Relaxed structures from a DFT study of the reaction SiHCl3(g) → SiCl3* + H* (dissociative adsorption) at the two atoms of the upper terrace's last dimer (bare Si and bare Si) on clean Si(001)-2×1 with rebonded SB steps

They can include metastable forms and reference structures, such as a clean host or a free molecule. Learned potentials proposed many of the starting structures, and made any amorphous part.

A slab (Cl3H65Si205), relaxed in r2SCAN+rVV10 with the first 128 atoms held:
273
Lattice="15.3748 0 0 0 30.7495 0 0 0 27.5" pbc="T T F"
H 1.922 0.789 6
H 5.766 0.789 6
H 9.609 0.789 6
H 13.453 0.789 6
H 1.922 3.055 6
H 5.766 3.055 6
H 9.609 3.055 6
H 13.453 3.055 6
H 1.922 4.633 6
H 5.766 4.633 6
H 9.609 4.633 6
H 13.453 4.633 6
H 1.922 6.899 6
H 5.766 6.899 6
H 9.609 6.899 6
H 13.453 6.899 6
H 1.922 8.476 6
H 5.766 8.476 6
H 9.609 8.476 6
H 13.453 8.476 6
H 1.922 10.742 6
H 5.766 10.742 6
H 9.609 10.742 6
H 13.453 10.742 6
H 1.922 12.32 6
H 5.766 12.32 6
H 9.609 12.32 6
H 13.453 12.32 6
H 1.922 14.586 6
H 5.766 14.586 6
H 9.609 14.586 6
H 13.453 14.586 6
H 1.922 16.164 6
H 5.766 16.164 6
H 9.609 16.164 6
H 13.453 16.164 6
H 1.922 18.43 6
H 5.766 18.43 6
H 9.609 18.43 6
H 13.453 18.43 6
H 1.922 20.007 6
H 5.766 20.007 6
H 9.609 20.007 6
H 13.453 20.007 6
H 1.922 22.273 6
H 5.766 22.273 6
H 9.609 22.273 6
H 13.453 22.273 6
H 1.922 23.851 6
H 5.766 23.851 6
H 9.609 23.851 6
H 13.453 23.851 6
H 1.922 26.117 6
H 5.766 26.117 6
H 9.609 26.117 6
H 13.453 26.117 6
H 1.922 27.695 6
H 5.766 27.695 6
H 9.609 27.695 6
H 13.453 27.695 6
H 1.922 29.961 6
H 5.766 29.961 6
H 9.609 29.961 6
H 13.453 29.961 6
Si 1.922 1.922 6.968
Si 5.766 1.922 6.968
Si 9.609 1.922 6.968
Si 13.453 1.922 6.968
Si 1.922 5.766 6.968
Si 5.766 5.766 6.968
Si 9.609 5.766 6.968
Si 13.453 5.766 6.968
Si 1.922 9.609 6.968
Si 5.766 9.609 6.968
Si 9.609 9.609 6.968
Si 13.453 9.609 6.968
Si 1.922 13.453 6.968
Si 5.766 13.453 6.968
Si 9.609 13.453 6.968
Si 13.453 13.453 6.968
Si 1.922 17.297 6.968
Si 5.766 17.297 6.968
Si 9.609 17.297 6.968
Si 13.453 17.297 6.968
Si 1.922 21.14 6.968
Si 5.766 21.14 6.968
Si 9.609 21.14 6.968
Si 13.453 21.14 6.968
Si 1.922 24.984 6.968
Si 5.766 24.984 6.968
Si 9.609 24.984 6.968
Si 13.453 24.984 6.968
Si 1.922 28.828 6.968
Si 5.766 28.828 6.968
Si 9.609 28.828 6.968
Si 13.453 28.828 6.968
Si 0 1.922 8.327
Si 3.844 1.922 8.327
Si 7.687 1.922 8.327
Si 11.531 1.922 8.327
Si 0 5.766 8.327
Si 3.844 5.766 8.327
Si 7.687 5.766 8.327
Si 11.531 5.766 8.327
Si 0 9.609 8.327
Si 3.844 9.609 8.327
Si 7.687 9.609 8.327
Si 11.531 9.609 8.327
Si 0 13.453 8.327
Si 3.844 13.453 8.327
Si 7.687 13.453 8.327
Si 11.531 13.453 8.327
Si 0 17.297 8.327
Si 3.844 17.297 8.327
Si 7.687 17.297 8.327
Si 11.531 17.297 8.327
Si 0 21.14 8.327
Si 3.844 21.14 8.327
Si 7.687 21.14 8.327
Si 11.531 21.14 8.327
Si 0 24.984 8.327
Si 3.844 24.984 8.327
Si 7.687 24.984 8.327
Si 11.531 24.984 8.327
Si 0 28.828 8.327
Si 3.844 28.828 8.327
Si 7.687 28.828 8.327
Si 11.531 28.828 8.327
Si -0.001 3.834 9.615
Si 7.686 3.834 9.616
Si 3.842 3.854 9.615
Si 11.529 3.854 9.615
Si 0.013 11.529 9.624
Si 3.888 11.515 9.616
Si 7.698 11.531 9.613
Si 11.582 11.517 9.613
Si 0.013 26.908 9.618
Si 3.89 26.923 9.619
Si 7.7 26.907 9.618
Si 11.578 26.923 9.619
Si 3.853 15.375 9.675
Si 7.652 15.373 9.672
Si 11.54 15.375 9.674
Si 15.341 15.373 9.672
Si 3.874 19.218 9.717
Si 7.655 19.218 9.711
Si 11.561 19.218 9.716
Si 15.342 19.218 9.709
Si 3.852 23.06 9.674
Si 7.653 23.063 9.673
Si 11.539 23.06 9.673
Si 15.34 23.063 9.671
Si 3.839 7.709 9.783
Si 7.684 7.705 9.794
Si 11.528 7.709 9.781
Si 15.372 7.706 9.798
Si 3.84 30.736 9.793
Si 7.685 30.724 9.784
Si 11.527 30.737 9.793
Si 15.372 30.724 9.783
Si 1.92 3.844 10.939
Si 5.763 3.844 10.939
Si 9.608 3.845 10.94
Si 13.451 3.845 10.939
Si 1.957 11.488 10.894
Si 9.645 11.483 10.868
Si 1.954 26.946 10.887
Si 9.641 26.946 10.888
Si 5.797 11.564 10.96
Si 13.487 11.562 10.975
Si 1.906 15.353 10.965
Si 9.593 15.351 10.964
Si 1.916 19.217 11.011
Si 9.604 19.215 11.012
Si 1.906 23.079 10.964
Si 9.594 23.079 10.965
Si 5.802 26.866 10.971
Si 13.49 26.869 10.971
Si 5.748 15.405 11.082
Si 13.435 15.404 11.079
Si 5.747 23.025 11.082
Si 13.435 23.027 11.078
Si 1.923 7.739 11.232
Si 9.61 7.737 11.225
Si 5.756 7.753 11.227
Si 13.443 7.753 11.23
Si 5.767 19.216 11.187
Si 13.455 19.215 11.184
Si 1.91 30.702 11.228
Si 5.767 30.686 11.226
Si 9.598 30.702 11.228
Si 13.454 30.689 11.226
Si 1.927 13.386 12.21
Si 9.61 13.372 12.192
Si 1.924 25.05 12.203
Si 9.615 25.049 12.204
Si 1.899 17.264 12.311
Si 9.588 17.262 12.313
Si 1.9 21.169 12.313
Si 9.59 21.167 12.314
Si 5.735 13.441 12.356
Si 13.417 13.445 12.36
Si 5.732 24.984 12.36
Si 13.42 24.986 12.355
Si 1.811 2.01 12.456
Si 5.864 2.002 12.454
Si 9.503 2.011 12.457
Si 13.552 2.004 12.454
Si 2.027 5.678 12.457
Si 5.654 5.688 12.455
Si 9.715 5.682 12.456
Si 13.343 5.687 12.455
Si 5.645 9.824 12.538
Si 9.71 9.807 12.509
Si 1.998 28.645 12.539
Si 9.688 28.645 12.539
Si 2.017 9.793 12.552
Si 13.333 9.811 12.566
Si 13.462 17.249 12.555
Si 5.774 17.251 12.562
Si 5.773 21.179 12.563
Si 13.462 21.181 12.554
Si 5.66 28.625 12.553
Si 13.348 28.629 12.554
Si 3.839 2.901 13.192
Si 11.528 2.907 13.194
Si 7.683 4.791 13.185
Si 15.37 4.786 13.187
Si 15.37 10.693 13.349
Si 7.681 27.733 13.347
Si 15.367 27.733 13.348
Si 7.687 10.668 13.382
Si 3.806 12.919 13.621
Si 11.484 12.912 13.61
Si 0.033 13.149 13.573
Si 7.728 13.162 13.571
Si 0.034 25.278 13.57
Si 7.725 25.277 13.571
Si 3.798 25.504 13.615
Si 11.49 25.507 13.614
Si 0.103 17.093 13.834
Si 3.74 17.12 13.798
Si 7.794 17.094 13.839
Si 11.432 17.112 13.795
Si 0.102 21.335 13.834
Si 3.739 21.31 13.802
Si 7.794 21.331 13.838
Si 11.434 21.309 13.796
Si 7.681 2.563 13.894
Si 15.367 2.557 13.902
Si 3.842 5.13 13.906
Si 11.53 5.137 13.908
Si 3.826 10.431 14.021
Si 11.486 10.419 14.023
Si 3.812 27.995 13.986
Si 11.501 28 13.99
Si 2.873 14.933 14.401
Si 10.551 14.929 14.397
Si 2.864 23.492 14.405
Si 10.571 23.491 14.408
Si 2.896 19.214 14.54
Si 10.609 19.211 14.542
Si 0.674 19.214 14.804
Si 8.386 19.213 14.8
Si 0.649 15.013 15.025
Si 8.334 15.019 15.046
Si 0.641 23.415 15.026
Si 8.347 23.414 15.017
Cl 7.784 9.552 15.816
H 9.467 11.893 16.01
Si 8.632 11.104 16.922
Cl 7.109 12.2 17.665
Cl 9.718 10.265 18.399

A slab (Cl3H65Si205), relaxed in r2SCAN+rVV10 with the first 128 atoms held:
273
Lattice="15.3748 0 0 0 30.7495 0 0 0 27.5" pbc="T T F"
H 1.922 0.789 6
H 5.766 0.789 6
H 9.609 0.789 6
H 13.453 0.789 6
H 1.922 3.055 6
H 5.766 3.055 6
H 9.609 3.055 6
H 13.453 3.055 6
H 1.922 4.633 6
H 5.766 4.633 6
H 9.609 4.633 6
H 13.453 4.633 6
H 1.922 6.899 6
H 5.766 6.899 6
H 9.609 6.899 6
H 13.453 6.899 6
H 1.922 8.476 6
H 5.766 8.476 6
H 9.609 8.476 6
H 13.453 8.476 6
H 1.922 10.742 6
H 5.766 10.742 6
H 9.609 10.742 6
H 13.453 10.742 6
H 1.922 12.32 6
H 5.766 12.32 6
H 9.609 12.32 6
H 13.453 12.32 6
H 1.922 14.586 6
H 5.766 14.586 6
H 9.609 14.586 6
H 13.453 14.586 6
H 1.922 16.164 6
H 5.766 16.164 6
H 9.609 16.164 6
H 13.453 16.164 6
H 1.922 18.43 6
H 5.766 18.43 6
H 9.609 18.43 6
H 13.453 18.43 6
H 1.922 20.007 6
H 5.766 20.007 6
H 9.609 20.007 6
H 13.453 20.007 6
H 1.922 22.273 6
H 5.766 22.273 6
H 9.609 22.273 6
H 13.453 22.273 6
H 1.922 23.851 6
H 5.766 23.851 6
H 9.609 23.851 6
H 13.453 23.851 6
H 1.922 26.117 6
H 5.766 26.117 6
H 9.609 26.117 6
H 13.453 26.117 6
H 1.922 27.695 6
H 5.766 27.695 6
H 9.609 27.695 6
H 13.453 27.695 6
H 1.922 29.961 6
H 5.766 29.961 6
H 9.609 29.961 6
H 13.453 29.961 6
Si 1.922 1.922 6.968
Si 5.766 1.922 6.968
Si 9.609 1.922 6.968
Si 13.453 1.922 6.968
Si 1.922 5.766 6.968
Si 5.766 5.766 6.968
Si 9.609 5.766 6.968
Si 13.453 5.766 6.968
Si 1.922 9.609 6.968
Si 5.766 9.609 6.968
Si 9.609 9.609 6.968
Si 13.453 9.609 6.968
Si 1.922 13.453 6.968
Si 5.766 13.453 6.968
Si 9.609 13.453 6.968
Si 13.453 13.453 6.968
Si 1.922 17.297 6.968
Si 5.766 17.297 6.968
Si 9.609 17.297 6.968
Si 13.453 17.297 6.968
Si 1.922 21.14 6.968
Si 5.766 21.14 6.968
Si 9.609 21.14 6.968
Si 13.453 21.14 6.968
Si 1.922 24.984 6.968
Si 5.766 24.984 6.968
Si 9.609 24.984 6.968
Si 13.453 24.984 6.968
Si 1.922 28.828 6.968
Si 5.766 28.828 6.968
Si 9.609 28.828 6.968
Si 13.453 28.828 6.968
Si 0 1.922 8.327
Si 3.844 1.922 8.327
Si 7.687 1.922 8.327
Si 11.531 1.922 8.327
Si 0 5.766 8.327
Si 3.844 5.766 8.327
Si 7.687 5.766 8.327
Si 11.531 5.766 8.327
Si 0 9.609 8.327
Si 3.844 9.609 8.327
Si 7.687 9.609 8.327
Si 11.531 9.609 8.327
Si 0 13.453 8.327
Si 3.844 13.453 8.327
Si 7.687 13.453 8.327
Si 11.531 13.453 8.327
Si 0 17.297 8.327
Si 3.844 17.297 8.327
Si 7.687 17.297 8.327
Si 11.531 17.297 8.327
Si 0 21.14 8.327
Si 3.844 21.14 8.327
Si 7.687 21.14 8.327
Si 11.531 21.14 8.327
Si 0 24.984 8.327
Si 3.844 24.984 8.327
Si 7.687 24.984 8.327
Si 11.531 24.984 8.327
Si 0 28.828 8.327
Si 3.844 28.828 8.327
Si 7.687 28.828 8.327
Si 11.531 28.828 8.327
Si -0.001 3.834 9.615
Si 7.686 3.834 9.616
Si 3.842 3.854 9.615
Si 11.529 3.854 9.615
Si 0.016 11.529 9.619
Si 3.892 11.514 9.618
Si 7.701 11.53 9.619
Si 11.579 11.514 9.617
Si 0.012 26.908 9.618
Si 3.89 26.923 9.619
Si 7.7 26.907 9.618
Si 11.578 26.923 9.618
Si 3.852 15.376 9.673
Si 7.652 15.373 9.671
Si 11.538 15.376 9.674
Si 15.339 15.374 9.67
Si 3.874 19.218 9.717
Si 7.656 19.218 9.71
Si 11.561 19.218 9.715
Si 15.34 19.22 9.709
Si 3.852 23.061 9.673
Si 7.652 23.063 9.672
Si 11.539 23.06 9.675
Si 15.341 23.063 9.672
Si 3.84 7.709 9.782
Si 7.685 7.704 9.795
Si 11.528 7.709 9.781
Si 15.373 7.704 9.795
Si 3.84 30.736 9.793
Si 7.684 30.724 9.783
Si 11.527 30.736 9.792
Si 15.372 30.724 9.783
Si 1.92 3.844 10.939
Si 5.763 3.844 10.939
Si 9.608 3.844 10.939
Si 13.451 3.844 10.938
Si 1.958 11.491 10.889
Si 9.644 11.492 10.887
Si 1.953 26.947 10.887
Si 9.642 26.945 10.886
Si 5.804 11.57 10.973
Si 13.491 11.568 10.969
Si 1.905 15.356 10.961
Si 9.591 15.356 10.965
Si 1.913 19.221 11.008
Si 9.605 19.219 11.009
Si 1.906 23.081 10.965
Si 9.592 23.079 10.966
Si 5.802 26.867 10.971
Si 13.49 26.868 10.971
Si 5.747 15.408 11.078
Si 13.435 15.409 11.079
Si 5.747 23.027 11.079
Si 13.435 23.028 11.081
Si 1.922 7.737 11.229
Si 9.61 7.735 11.228
Si 13.444 7.749 11.226
Si 5.756 7.75 11.227
Si 5.769 19.218 11.186
Si 13.454 19.219 11.183
Si 1.911 30.701 11.228
Si 5.767 30.686 11.226
Si 9.598 30.702 11.227
Si 13.455 30.687 11.226
Si 1.927 13.388 12.204
Si 9.614 13.388 12.205
Si 9.612 25.05 12.204
Si 1.927 25.051 12.203
Si 1.896 17.268 12.304
Si 9.588 17.269 12.313
Si 1.901 21.172 12.313
Si 9.588 21.167 12.316
Si 13.423 13.45 12.355
Si 5.734 13.452 12.36
Si 5.733 24.985 12.358
Si 13.42 24.986 12.359
Si 1.812 2.009 12.456
Si 5.864 2.002 12.453
Si 9.501 2.009 12.456
Si 13.552 2.002 12.453
Si 2.027 5.678 12.457
Si 5.655 5.686 12.455
Si 9.716 5.678 12.457
Si 13.343 5.685 12.455
Si 2.007 9.794 12.541
Si 9.694 9.792 12.537
Si 2 28.645 12.54
Si 9.687 28.644 12.537
Si 5.653 9.811 12.555
Si 13.344 9.811 12.551
Si 5.771 17.252 12.558
Si 13.465 17.256 12.556
Si 5.772 21.182 12.559
Si 13.463 21.182 12.56
Si 5.66 28.626 12.554
Si 13.349 28.627 12.553
Si 3.84 2.902 13.192
Si 11.528 2.902 13.191
Si 7.683 4.79 13.187
Si 15.371 4.786 13.186
Si 7.681 10.697 13.342
Si 15.368 10.7 13.345
Si 7.681 27.733 13.347
Si 15.369 27.734 13.35
Si 3.802 12.934 13.618
Si 11.493 12.928 13.614
Si 0.037 13.158 13.569
Si 7.725 13.154 13.573
Si 0.037 25.278 13.571
Si 7.723 25.28 13.572
Si 3.8 25.504 13.615
Si 11.487 25.507 13.615
Si 0.107 17.107 13.834
Si 3.735 17.119 13.786
Si 7.79 17.081 13.834
Si 11.433 17.127 13.791
Si 0.107 21.323 13.838
Si 3.742 21.308 13.801
Si 11.431 21.312 13.797
Si 7.789 21.355 13.836
Si 7.681 2.562 13.896
Si 15.368 2.558 13.9
Si 3.843 5.131 13.906
Si 11.531 5.13 13.906
Si 3.813 10.443 13.999
Si 11.502 10.441 13.99
Si 3.814 27.997 13.99
Si 11.501 27.997 13.985
Si 2.862 14.946 14.394
Si 10.57 14.942 14.397
Si 2.875 23.488 14.406
Si 10.558 23.495 14.407
Si 2.889 19.209 14.521
Si 10.628 19.218 14.57
Si 8.403 19.219 14.723
Si 0.672 19.214 14.844
Si 0.642 15.023 15.026
Si 8.35 15.011 15.031
Si 0.652 23.41 15.012
Si 8.335 23.425 15.037
Cl 5.436 19.214 17.104
Cl 5.142 15.911 17.195
H 7.621 17.362 17.413
Si 6.232 17.495 17.865
Cl 6.151 17.561 19.887

A slab (Cl3H65Si205), relaxed in r2SCAN+rVV10 with the first 128 atoms held:
273
Lattice="15.3748 0 0 0 30.7495 0 0 0 27.5" pbc="T T F"
H 1.922 0.789 6
H 5.766 0.789 6
H 9.609 0.789 6
H 13.453 0.789 6
H 1.922 3.055 6
H 5.766 3.055 6
H 9.609 3.055 6
H 13.453 3.055 6
H 1.922 4.633 6
H 5.766 4.633 6
H 9.609 4.633 6
H 13.453 4.633 6
H 1.922 6.899 6
H 5.766 6.899 6
H 9.609 6.899 6
H 13.453 6.899 6
H 1.922 8.476 6
H 5.766 8.476 6
H 9.609 8.476 6
H 13.453 8.476 6
H 1.922 10.742 6
H 5.766 10.742 6
H 9.609 10.742 6
H 13.453 10.742 6
H 1.922 12.32 6
H 5.766 12.32 6
H 9.609 12.32 6
H 13.453 12.32 6
H 1.922 14.586 6
H 5.766 14.586 6
H 9.609 14.586 6
H 13.453 14.586 6
H 1.922 16.164 6
H 5.766 16.164 6
H 9.609 16.164 6
H 13.453 16.164 6
H 1.922 18.43 6
H 5.766 18.43 6
H 9.609 18.43 6
H 13.453 18.43 6
H 1.922 20.007 6
H 5.766 20.007 6
H 9.609 20.007 6
H 13.453 20.007 6
H 1.922 22.273 6
H 5.766 22.273 6
H 9.609 22.273 6
H 13.453 22.273 6
H 1.922 23.851 6
H 5.766 23.851 6
H 9.609 23.851 6
H 13.453 23.851 6
H 1.922 26.117 6
H 5.766 26.117 6
H 9.609 26.117 6
H 13.453 26.117 6
H 1.922 27.695 6
H 5.766 27.695 6
H 9.609 27.695 6
H 13.453 27.695 6
H 1.922 29.961 6
H 5.766 29.961 6
H 9.609 29.961 6
H 13.453 29.961 6
Si 1.922 1.922 6.968
Si 5.766 1.922 6.968
Si 9.609 1.922 6.968
Si 13.453 1.922 6.968
Si 1.922 5.766 6.968
Si 5.766 5.766 6.968
Si 9.609 5.766 6.968
Si 13.453 5.766 6.968
Si 1.922 9.609 6.968
Si 5.766 9.609 6.968
Si 9.609 9.609 6.968
Si 13.453 9.609 6.968
Si 1.922 13.453 6.968
Si 5.766 13.453 6.968
Si 9.609 13.453 6.968
Si 13.453 13.453 6.968
Si 1.922 17.297 6.968
Si 5.766 17.297 6.968
Si 9.609 17.297 6.968
Si 13.453 17.297 6.968
Si 1.922 21.14 6.968
Si 5.766 21.14 6.968
Si 9.609 21.14 6.968
Si 13.453 21.14 6.968
Si 1.922 24.984 6.968
Si 5.766 24.984 6.968
Si 9.609 24.984 6.968
Si 13.453 24.984 6.968
Si 1.922 28.828 6.968
Si 5.766 28.828 6.968
Si 9.609 28.828 6.968
Si 13.453 28.828 6.968
Si 0 1.922 8.327
Si 3.844 1.922 8.327
Si 7.687 1.922 8.327
Si 11.531 1.922 8.327
Si 0 5.766 8.327
Si 3.844 5.766 8.327
Si 7.687 5.766 8.327
Si 11.531 5.766 8.327
Si 0 9.609 8.327
Si 3.844 9.609 8.327
Si 7.687 9.609 8.327
Si 11.531 9.609 8.327
Si 0 13.453 8.327
Si 3.844 13.453 8.327
Si 7.687 13.453 8.327
Si 11.531 13.453 8.327
Si 0 17.297 8.327
Si 3.844 17.297 8.327
Si 7.687 17.297 8.327
Si 11.531 17.297 8.327
Si 0 21.14 8.327
Si 3.844 21.14 8.327
Si 7.687 21.14 8.327
Si 11.531 21.14 8.327
Si 0 24.984 8.327
Si 3.844 24.984 8.327
Si 7.687 24.984 8.327
Si 11.531 24.984 8.327
Si 0 28.828 8.327
Si 3.844 28.828 8.327
Si 7.687 28.828 8.327
Si 11.531 28.828 8.327
Si -0.001 3.834 9.616
Si 7.686 3.834 9.615
Si 3.842 3.854 9.615
Si 11.529 3.854 9.615
Si 0.014 11.529 9.618
Si 3.892 11.514 9.619
Si 7.7 11.53 9.619
Si 11.579 11.514 9.618
Si 0.012 26.907 9.618
Si 3.89 26.923 9.619
Si 7.7 26.908 9.618
Si 11.577 26.923 9.619
Si 3.851 15.376 9.673
Si 7.65 15.374 9.669
Si 11.541 15.376 9.673
Si 15.341 15.374 9.671
Si 3.873 19.218 9.716
Si 7.654 19.219 9.709
Si 11.561 19.218 9.717
Si 15.343 19.218 9.711
Si 3.852 23.061 9.674
Si 7.653 23.063 9.671
Si 11.54 23.06 9.675
Si 15.34 23.063 9.672
Si 3.84 7.709 9.782
Si 7.685 7.705 9.795
Si 11.527 7.709 9.782
Si 15.372 7.704 9.795
Si 3.84 30.737 9.793
Si 7.685 30.724 9.783
Si 11.527 30.737 9.793
Si 15.372 30.724 9.783
Si 1.921 3.844 10.939
Si 5.764 3.844 10.938
Si 9.608 3.844 10.939
Si 13.451 3.844 10.939
Si 1.956 11.491 10.887
Si 9.644 11.493 10.886
Si 1.954 26.946 10.886
Si 9.641 26.945 10.887
Si 5.803 11.57 10.972
Si 13.491 11.569 10.97
Si 1.905 15.356 10.965
Si 9.591 15.359 10.957
Si 1.916 19.218 11.011
Si 9.602 19.219 11.009
Si 1.906 23.08 10.964
Si 9.593 23.079 10.965
Si 5.803 26.868 10.971
Si 13.49 26.866 10.971
Si 5.746 15.408 11.077
Si 13.436 15.411 11.078
Si 5.748 23.028 11.078
Si 13.435 23.025 11.082
Si 1.923 7.735 11.228
Si 9.609 7.737 11.228
Si 13.444 7.75 11.227
Si 5.757 7.751 11.228
Si 5.768 19.216 11.184
Si 13.456 19.218 11.186
Si 1.911 30.702 11.228
Si 5.768 30.688 11.226
Si 9.598 30.703 11.228
Si 13.455 30.688 11.226
Si 1.925 13.387 12.205
Si 9.61 13.391 12.198
Si 9.614 25.05 12.203
Si 1.926 25.05 12.203
Si 1.9 17.267 12.314
Si 9.581 17.267 12.306
Si 1.902 21.169 12.314
Si 9.588 21.169 12.315
Si 5.736 13.452 12.359
Si 13.42 13.452 12.354
Si 5.733 24.985 12.358
Si 13.421 24.984 12.359
Si 1.813 2.01 12.457
Si 5.866 2.003 12.454
Si 9.499 2.011 12.457
Si 13.552 2.003 12.454
Si 2.029 5.678 12.457
Si 5.655 5.685 12.455
Si 9.715 5.679 12.457
Si 13.342 5.686 12.455
Si 2.006 9.793 12.538
Si 9.694 9.796 12.539
Si 1.999 28.645 12.538
Si 9.686 28.645 12.538
Si 5.658 9.812 12.557
Si 13.34 9.81 12.553
Si 5.776 17.251 12.556
Si 13.46 17.254 12.559
Si 5.775 21.182 12.555
Si 13.461 21.179 12.562
Si 5.661 28.628 12.553
Si 13.348 28.626 12.552
Si 3.841 2.902 13.192
Si 11.527 2.903 13.192
Si 7.684 4.788 13.187
Si 15.371 4.79 13.187
Si 7.683 10.707 13.344
Si 15.367 10.698 13.342
Si 7.681 27.734 13.348
Si 15.368 27.733 13.347
Si 3.802 12.933 13.616
Si 11.486 12.938 13.607
Si 0.034 13.156 13.57
Si 7.727 13.165 13.572
Si 0.037 25.278 13.571
Si 7.724 25.277 13.571
Si 3.801 25.506 13.614
Si 11.487 25.501 13.615
Si 0.105 17.097 13.839
Si 3.745 17.121 13.795
Si 7.793 17.082 13.832
Si 11.421 17.118 13.787
Si 0.107 21.338 13.838
Si 3.746 21.312 13.796
Si 7.791 21.332 13.835
Si 11.428 21.302 13.802
Si 7.681 2.56 13.903
Si 15.368 2.562 13.899
Si 3.844 5.131 13.907
Si 11.53 5.132 13.907
Si 3.813 10.445 13.991
Si 11.499 10.447 13.993
Si 3.813 27.997 13.986
Si 11.5 27.993 13.983
Si 2.871 14.943 14.408
Si 10.554 14.936 14.417
Si 2.875 23.493 14.406
Si 10.563 23.486 14.408
Si 10.588 19.206 14.548
Si 2.929 19.216 14.553
Si 0.706 19.218 14.787
Si 8.366 19.207 14.797
Si 0.648 15.016 15.028
Si 0.652 23.417 15.025
Si 8.339 23.412 15.017
Si 8.316 15.013 15.064
Cl 10.109 12.236 17.308
Cl 11.897 15.039 17.35
Si 10.446 13.964 18.32
H 9.223 14.764 18.396
Cl 11.123 13.535 20.182
